Relaxed structures: P-3m1 Ti2O(01-11) on Fm-3m CoSi2(110)

5 cells of Ti2O(01-11) on 4 of CoSi2(110), with [5-4-13] along [1-1-1]; the film is strained by +1.8% and −2.6% in the plane and +0.6% along its normal. The learned potential PET-MAD placed the film on the substrate, for up to three pairs of terminations. DFT then relaxed up to 6 Å on each side of the interface, with the rest of the substrate held and the rest of the film rigid, and the same atoms of each slab alone.

The interface (28 Co, 30 O, 56 Si and 60 Ti atoms), relaxed in r2SCAN+rVV10:
174
Lattice="7.5065 5.3079 0 -7.5065 5.3079 0 0 0 38.4" pbc="T T F"
Co -0.004 0.003 6.717
Co -3.758 5.311 6.717
Co -0.004 5.311 6.717
Co 3.749 5.311 6.717
Si -5.633 4.032 6.781
Si -1.88 4.032 6.781
Si 1.873 4.032 6.781
Si 5.627 4.032 6.781
Si -5.633 6.587 6.786
Si -1.879 6.587 6.786
Si 1.874 6.587 6.786
Si 5.627 6.587 6.786
Si 0 1.322 8.56
Co -1.877 2.656 8.586
Co 1.876 2.656 8.586
Si -3.753 3.993 8.56
Si 0 3.993 8.56
Si 3.753 3.992 8.56
Si -3.753 6.63 8.56
Si 0 6.63 8.56
Si 3.753 6.63 8.56
Co -1.877 7.964 8.586
Co 1.876 7.964 8.586
Si 0 9.3 8.56
Co -0.002 0.001 10.427
Co -3.755 5.309 10.427
Co -0.002 5.309 10.427
Co 3.751 5.309 10.427
Si -1.877 1.327 10.46
Si 1.876 1.327 10.46
Si -5.63 3.986 10.462
Si -1.877 3.986 10.462
Si 1.876 3.986 10.462
Si 5.63 3.986 10.462
Si -1.877 6.635 10.46
Si 1.876 6.635 10.46
Si 0 1.327 12.311
Co -1.877 2.654 12.311
Co 1.877 2.654 12.311
Si -3.753 3.981 12.311
Si 0 3.981 12.311
Si 3.753 3.981 12.311
Si -3.753 6.635 12.311
Si 0 6.635 12.311
Si 3.753 6.635 12.311
Co -1.877 7.962 12.311
Co 1.877 7.962 12.311
Si 0 9.289 12.311
Si 1.875 1.328 14.188
Si -1.876 3.998 14.154
Si 1.885 3.968 14.198
Co -3.763 5.312 14.21
Co 0.011 5.311 14.21
Co 3.757 5.306 14.195
Co 7.504 5.306 14.195
Si -1.876 6.632 14.188
Si 1.88 6.636 14.188
Si 5.631 6.627 14.168
Si -1.876 9.261 14.218
Si 1.87 9.276 14.198
Co -1.875 2.692 15.987
Si -0.008 1.301 16.082
Co 1.911 2.639 16.079
Si -3.792 3.987 16.081
Si 0.042 3.987 16.081
Si 3.784 3.994 16.072
Si -3.758 6.553 16.135
Si 0.008 6.553 16.134
Si 3.764 6.609 16.082
Co -1.875 7.887 16.115
Co 1.845 7.947 16.079
Si -0.028 9.302 16.072
Si -1.875 1.402 17.825
Si -1.875 3.963 17.801
Si 1.848 1.317 17.87
Si -1.875 6.56 17.934
Si 1.909 6.625 17.871
Si 2.004 3.958 17.967
Co 3.82 5.289 18.001
Co 7.444 5.289 18.001
Si -1.874 9.282 17.963
Si 1.753 9.266 17.968
Co -3.783 5.184 18.219
Co 0.033 5.184 18.219
Ti 4.099 3.237 20.033
Ti -0.339 8.545 20.033
Ti 5.634 5.703 20.149
Ti -1.873 3.215 20.19
Ti 1.088 3.179 20.198
Ti -6.329 5.678 20.204
Ti 2.584 5.678 20.205
Ti 2.672 8.487 20.198
O -0.367 1.838 20.496
Ti -3.386 5.737 20.455
Ti -0.36 5.737 20.456
O 4.128 7.146 20.496
O -1.873 7.176 20.536
O 2.645 1.872 20.557
O 1.116 7.179 20.558
Ti -0.38 2.17 22.486
Ti 2.621 2.196 22.503
O -6.38 5.975 22.546
O 2.635 5.975 22.546
O 5.634 5.971 22.53
Ti -1.873 7.518 22.485
Ti 1.141 7.504 22.503
Ti 4.141 7.478 22.486
Ti 4.13 4.513 22.638
O -3.37 5.991 22.584
O -0.376 5.991 22.584
Ti -0.368 9.822 22.638
Ti -4.886 4.51 22.7
Ti -1.873 4.496 22.723
Ti 1.142 4.51 22.7
Ti 1.122 1.002 24.703
Ti -3.378 6.309 24.705
Ti -0.366 6.309 24.705
Ti 2.64 6.31 24.703
Ti 5.634 6.31 24.699
O -4.879 4.826 24.825
O -1.872 4.826 24.826
O 1.134 4.826 24.825
O 4.136 4.826 24.809
O -0.374 10.134 24.809
Ti -3.374 3.345 24.986
Ti -0.371 3.345 24.986
Ti 2.631 3.345 24.986
Ti -1.873 8.653 24.986
Ti 1.13 8.653 24.986
Ti -4.874 5.159 26.951
Ti -1.872 5.159 26.951
Ti 1.131 5.159 26.951
Ti 4.133 5.159 26.951
Ti 7.136 5.159 26.951
O -3.373 3.666 27.098
O -0.371 3.666 27.098
O 2.632 3.666 27.098
O -1.872 8.974 27.098
O 1.13 8.974 27.098
Ti -1.872 2.166 27.251
Ti 1.13 2.166 27.251
Ti -3.374 7.474 27.251
Ti -0.371 7.474 27.251
Ti 2.632 7.474 27.251
Ti -3.373 4.006 29.188
Ti -0.371 4.006 29.188
Ti 2.632 4.006 29.188
Ti 5.634 4.006 29.188
Ti 1.13 9.314 29.188
O -1.872 2.533 29.326
O 1.131 2.533 29.326
O -3.373 7.841 29.326
O -0.371 7.841 29.326
O 2.632 7.841 29.326
Ti -0.37 1.042 29.52
Ti -4.874 6.349 29.52
Ti -1.871 6.349 29.52
Ti 1.132 6.349 29.52
Ti 4.134 6.349 29.52
Ti -1.875 2.724 31.384
Ti 1.127 2.724 31.384
Ti -3.376 8.032 31.384
Ti -0.374 8.032 31.384
Ti 2.629 8.032 31.384
O -0.371 1.249 31.737
Ti -6.375 5.173 31.666
Ti -3.372 5.173 31.666
Ti -0.369 5.173 31.666
Ti 2.633 5.173 31.666
Ti 5.636 5.173 31.666
O -4.875 6.557 31.737
O -1.872 6.557 31.737
O 1.131 6.557 31.737
O 4.133 6.557 31.737

The strained slab of P-3m1 Ti2O(01-11) alone (30 O and 60 Ti atoms), relaxed in r2SCAN+rVV10:
90
Lattice="7.5065 5.3079 0 -7.5065 5.3079 0 0 0 25.6" pbc="T T F"
O -0.369 1.898 6.994
O 2.633 1.898 6.994
O -1.87 7.205 6.994
O 1.132 7.205 6.994
O 4.135 7.206 6.994
Ti -1.87 3.307 7.079
Ti 1.132 3.307 7.079
Ti 4.135 3.307 7.079
Ti -0.369 8.615 7.079
Ti 2.634 8.615 7.079
Ti -6.375 5.774 7.378
Ti -3.372 5.774 7.378
Ti -0.369 5.774 7.378
Ti 2.634 5.774 7.378
Ti 5.636 5.774 7.378
Ti -0.369 2.123 9.228
Ti 2.633 2.123 9.228
Ti -1.871 7.431 9.228
Ti 1.132 7.431 9.228
Ti 4.135 7.431 9.228
O -6.374 5.951 9.429
O -3.372 5.951 9.429
O -0.369 5.951 9.429
O 2.634 5.951 9.429
O 5.636 5.951 9.429
Ti -4.873 4.454 9.572
Ti -1.87 4.454 9.572
Ti 1.132 4.454 9.572
Ti 4.135 4.454 9.572
Ti -0.369 9.762 9.572
Ti 1.132 0.985 11.51
Ti -3.372 6.293 11.51
Ti -0.369 6.293 11.51
Ti 2.634 6.293 11.51
Ti 5.636 6.293 11.51
O -4.873 4.8 11.667
O -1.871 4.8 11.667
O 1.132 4.8 11.667
O 4.135 4.8 11.667
O -0.369 10.108 11.667
Ti -3.372 3.31 11.815
Ti -0.37 3.31 11.815
Ti 2.633 3.31 11.815
Ti -1.871 8.618 11.815
Ti 1.132 8.618 11.815
Ti -4.872 5.124 13.78
Ti -1.87 5.124 13.78
Ti 1.133 5.124 13.78
Ti 4.135 5.124 13.78
Ti 7.138 5.124 13.78
O -3.372 3.632 13.926
O -0.369 3.632 13.926
O 2.634 3.632 13.926
O -1.87 8.94 13.926
O 1.132 8.94 13.926
Ti -1.87 2.131 14.079
Ti 1.132 2.131 14.079
Ti -3.372 7.439 14.079
Ti -0.369 7.439 14.079
Ti 2.634 7.439 14.079
Ti -3.372 3.971 16.017
Ti -0.369 3.971 16.017
Ti 2.634 3.972 16.017
Ti -1.87 9.279 16.017
Ti 1.132 9.279 16.017
O -1.87 2.498 16.155
O 1.132 2.498 16.155
O -3.372 7.806 16.155
O -0.369 7.806 16.155
O 2.634 7.806 16.155
Ti -0.368 1.007 16.349
Ti -4.872 6.315 16.349
Ti -1.869 6.315 16.349
Ti 1.134 6.315 16.349
Ti 4.136 6.315 16.349
Ti -1.873 2.689 18.213
Ti 1.129 2.689 18.213
Ti -3.374 7.997 18.213
Ti -0.372 7.997 18.213
Ti 2.631 7.997 18.213
Ti -6.373 5.138 18.495
Ti -3.37 5.138 18.495
Ti -0.367 5.138 18.495
Ti 2.635 5.138 18.495
Ti 5.638 5.138 18.495
O -0.369 1.215 18.565
O -4.873 6.523 18.565
O -1.87 6.523 18.565
O 1.132 6.523 18.565
O 4.135 6.523 18.565
